Relaxed structures from a DFT study of RuAl (Pm-3m); in tension along [111]

They can include metastable forms, forms that only their symmetry keeps from distorting, and reference structures, such as a clean host or a free molecule. Many lattices were held, and may come from another functional.

The crystal (RuAl), relaxed in r2SCAN with its tensile strain held at 1% and its other strains free:
{"group": "R-3m", "cell": {"a": 4.205, "c": 5.215}, "sites": [["Al", "3b", 0, 0, 0.5], ["Ru", "3a", 0, 0, 0]]}

The crystal (RuAl), relaxed in r2SCAN with its tensile strain held at 2.5% and its other strains free:
{"group": "R-3m", "cell": {"a": 4.19, "c": 5.292}, "sites": [["Al", "3b", 0, 0, 0.5], ["Ru", "3a", 0, 0, 0]]}

The crystal (RuAl), relaxed in r2SCAN with its tensile strain held at 5% and its other strains free:
{"group": "R-3m", "cell": {"a": 4.164, "c": 5.421}, "sites": [["Al", "3b", 0, 0, 0.5], ["Ru", "3a", 0, 0, 0]]}

The crystal (RuAl), relaxed in r2SCAN with its tensile strain held at 7.5% and its other strains free:
{"group": "R-3m", "cell": {"a": 4.139, "c": 5.55}, "sites": [["Al", "3b", 0, 0, 0.5], ["Ru", "3a", 0, 0, 0]]}

The crystal (RuAl), relaxed in r2SCAN with its tensile strain held at 10% and its other strains free:
{"group": "R-3m", "cell": {"a": 4.114, "c": 5.68}, "sites": [["Al", "3b", 0, 0, 0.5], ["Ru", "3a", 0, 0, 0]]}

The crystal (RuAl), relaxed in r2SCAN with its tensile strain held at 12.5% and its other strains free:
{"group": "R-3m", "cell": {"a": 4.089, "c": 5.809}, "sites": [["Al", "3b", 0, 0, 0.5], ["Ru", "3a", 0, 0, 0]]}

The crystal (RuAl), relaxed in r2SCAN with its tensile strain held at 15% and its other strains free:
{"group": "R-3m", "cell": {"a": 4.063, "c": 5.938}, "sites": [["Al", "3b", 0, 0, 0.5], ["Ru", "3a", 0, 0, 0]]}

The crystal (RuAl), relaxed in r2SCAN with its tensile strain held at 20% and its other strains free:
{"group": "R-3m", "cell": {"a": 4.01, "c": 6.196}, "sites": [["Al", "3b", 0, 0, 0.5], ["Ru", "3a", 0, 0, 0]]}

The crystal (RuAl), relaxed in r2SCAN with its tensile strain held at 22.5% and its other strains free:
{"group": "R-3m", "cell": {"a": 3.984, "c": 6.325}, "sites": [["Al", "3b", 0, 0, 0.5], ["Ru", "3a", 0, 0, 0]]}

The crystal (RuAl), relaxed in r2SCAN with its tensile strain held at 25% and its other strains free:
{"group": "R-3m", "cell": {"a": 3.961, "c": 6.454}, "sites": [["Al", "3b", 0, 0, 0.5], ["Ru", "3a", 0, 0, 0]]}

The crystal (RuAl), relaxed in r2SCAN with its tensile strain held at 27.5% and its other strains free:
{"group": "R-3m", "cell": {"a": 3.938, "c": 6.583}, "sites": [["Al", "3b", 0, 0, 0.5], ["Ru", "3a", 0, 0, 0]]}

The crystal (RuAl), relaxed in r2SCAN with its tensile strain held at 30% and its other strains free:
{"group": "R-3m", "cell": {"a": 3.914, "c": 6.712}, "sites": [["Al", "3b", 0, 0, 0.5], ["Ru", "3a", 0, 0, 0]]}

The crystal (RuAl), relaxed in r2SCAN with its tensile strain held at 17.5% and its other strains free:
{"group": "R-3m", "cell": {"a": 4.037, "c": 6.067}, "sites": [["Al", "3b", 0, 0, 0.5], ["Ru", "3a", 0, 0, 0]]}

The crystal (RuAl), relaxed in PBEsol with its tensile strain held at 1% and its other strains free:
{"group": "R-3m", "cell": {"a": 4.2, "c": 5.208}, "sites": [["Al", "3b", 0, 0, 0.5], ["Ru", "3a", 0, 0, 0]]}

The crystal (RuAl), relaxed in PBEsol with its tensile strain held at 2.5% and its other strains free:
{"group": "R-3m", "cell": {"a": 4.184, "c": 5.285}, "sites": [["Al", "3b", 0, 0, 0.5], ["Ru", "3a", 0, 0, 0]]}

The crystal (RuAl), relaxed in PBEsol with its tensile strain held at 5% and its other strains free:
{"group": "R-3m", "cell": {"a": 4.159, "c": 5.414}, "sites": [["Al", "3b", 0, 0, 0.5], ["Ru", "3a", 0, 0, 0]]}

The crystal (RuAl), relaxed in PBEsol with its tensile strain held at 7.5% and its other strains free:
{"group": "R-3m", "cell": {"a": 4.134, "c": 5.543}, "sites": [["Al", "3b", 0, 0, 0.5], ["Ru", "3a", 0, 0, 0]]}

The crystal (RuAl), relaxed in PBEsol with its tensile strain held at 10% and its other strains free:
{"group": "R-3m", "cell": {"a": 4.109, "c": 5.672}, "sites": [["Al", "3b", 0, 0, 0.5], ["Ru", "3a", 0, 0, 0]]}

The crystal (RuAl), relaxed in PBEsol with its tensile strain held at 12.5% and its other strains free:
{"group": "R-3m", "cell": {"a": 4.084, "c": 5.801}, "sites": [["Al", "3b", 0, 0, 0.5], ["Ru", "3a", 0, 0, 0]]}

The crystal (RuAl), relaxed in PBEsol with its tensile strain held at 15% and its other strains free:
{"group": "R-3m", "cell": {"a": 4.06, "c": 5.93}, "sites": [["Al", "3b", 0, 0, 0.5], ["Ru", "3a", 0, 0, 0]]}

The crystal (RuAl), relaxed in PBEsol with its tensile strain held at 20% and its other strains free:
{"group": "R-3m", "cell": {"a": 4.006, "c": 6.187}, "sites": [["Al", "3b", 0, 0, 0.5], ["Ru", "3a", 0, 0, 0]]}

The crystal (RuAl), relaxed in PBEsol with its tensile strain held at 22.5% and its other strains free:
{"group": "R-3m", "cell": {"a": 3.98, "c": 6.316}, "sites": [["Al", "3b", 0, 0, 0.5], ["Ru", "3a", 0, 0, 0]]}

The crystal (RuAl), relaxed in PBEsol with its tensile strain held at 25% and its other strains free:
{"group": "R-3m", "cell": {"a": 3.958, "c": 6.445}, "sites": [["Al", "3b", 0, 0, 0.5], ["Ru", "3a", 0, 0, 0]]}

The crystal (RuAl), relaxed in PBEsol with its tensile strain held at 27.5% and its other strains free:
{"group": "R-3m", "cell": {"a": 3.935, "c": 6.574}, "sites": [["Al", "3b", 0, 0, 0.5], ["Ru", "3a", 0, 0, 0]]}

The crystal (RuAl), relaxed in PBEsol with its tensile strain held at 30% and its other strains free:
{"group": "R-3m", "cell": {"a": 3.911, "c": 6.703}, "sites": [["Al", "3b", 0, 0, 0.5], ["Ru", "3a", 0, 0, 0]]}

The crystal (RuAl), relaxed in PBEsol with its tensile strain held at 17.5% and its other strains free:
{"group": "R-3m", "cell": {"a": 4.033, "c": 6.058}, "sites": [["Al", "3b", 0, 0, 0.5], ["Ru", "3a", 0, 0, 0]]}

The crystal (RuAl), relaxed in RPBE with its tensile strain held at 1% and its other strains free:
{"group": "R-3m", "cell": {"a": 4.261, "c": 5.284}, "sites": [["Al", "3b", 0, 0, 0.5], ["Ru", "3a", 0, 0, 0]]}

The crystal (RuAl), relaxed in RPBE with its tensile strain held at 2.5% and its other strains free:
{"group": "R-3m", "cell": {"a": 4.245, "c": 5.362}, "sites": [["Al", "3b", 0, 0, 0.5], ["Ru", "3a", 0, 0, 0]]}

The crystal (RuAl), relaxed in RPBE with its tensile strain held at 5% and its other strains free:
{"group": "R-3m", "cell": {"a": 4.22, "c": 5.493}, "sites": [["Al", "3b", 0, 0, 0.5], ["Ru", "3a", 0, 0, 0]]}

The crystal (RuAl), relaxed in RPBE with its tensile strain held at 7.5% and its other strains free:
{"group": "R-3m", "cell": {"a": 4.195, "c": 5.624}, "sites": [["Al", "3b", 0, 0, 0.5], ["Ru", "3a", 0, 0, 0]]}

The crystal (RuAl), relaxed in RPBE with its tensile strain held at 10% and its other strains free:
{"group": "R-3m", "cell": {"a": 4.17, "c": 5.755}, "sites": [["Al", "3b", 0, 0, 0.5], ["Ru", "3a", 0, 0, 0]]}

The crystal (RuAl), relaxed in RPBE with its tensile strain held at 12.5% and its other strains free:
{"group": "R-3m", "cell": {"a": 4.144, "c": 5.885}, "sites": [["Al", "3b", 0, 0, 0.5], ["Ru", "3a", 0, 0, 0]]}

The crystal (RuAl), relaxed in RPBE with its tensile strain held at 15% and its other strains free:
{"group": "R-3m", "cell": {"a": 4.119, "c": 6.016}, "sites": [["Al", "3b", 0, 0, 0.5], ["Ru", "3a", 0, 0, 0]]}

The crystal (RuAl), relaxed in RPBE with its tensile strain held at 20% and its other strains free:
{"group": "R-3m", "cell": {"a": 4.065, "c": 6.278}, "sites": [["Al", "3b", 0, 0, 0.5], ["Ru", "3a", 0, 0, 0]]}

The crystal (RuAl), relaxed in RPBE with its tensile strain held at 22.5% and its other strains free:
{"group": "R-3m", "cell": {"a": 4.042, "c": 6.409}, "sites": [["Al", "3b", 0, 0, 0.5], ["Ru", "3a", 0, 0, 0]]}

The crystal (RuAl), relaxed in RPBE with its tensile strain held at 25% and its other strains free:
{"group": "R-3m", "cell": {"a": 4.019, "c": 6.539}, "sites": [["Al", "3b", 0, 0, 0.5], ["Ru", "3a", 0, 0, 0]]}

The crystal (RuAl), relaxed in RPBE with its tensile strain held at 27.5% and its other strains free:
{"group": "R-3m", "cell": {"a": 3.996, "c": 6.67}, "sites": [["Al", "3b", 0, 0, 0.5], ["Ru", "3a", 0, 0, 0]]}

The crystal (RuAl), relaxed in RPBE with its tensile strain held at 30% and its other strains free:
{"group": "R-3m", "cell": {"a": 3.972, "c": 6.801}, "sites": [["Al", "3b", 0, 0, 0.5], ["Ru", "3a", 0, 0, 0]]}

The crystal (RuAl), relaxed in RPBE with its tensile strain held at 17.5% and its other strains free:
{"group": "R-3m", "cell": {"a": 4.093, "c": 6.147}, "sites": [["Al", "3b", 0, 0, 0.5], ["Ru", "3a", 0, 0, 0]]}
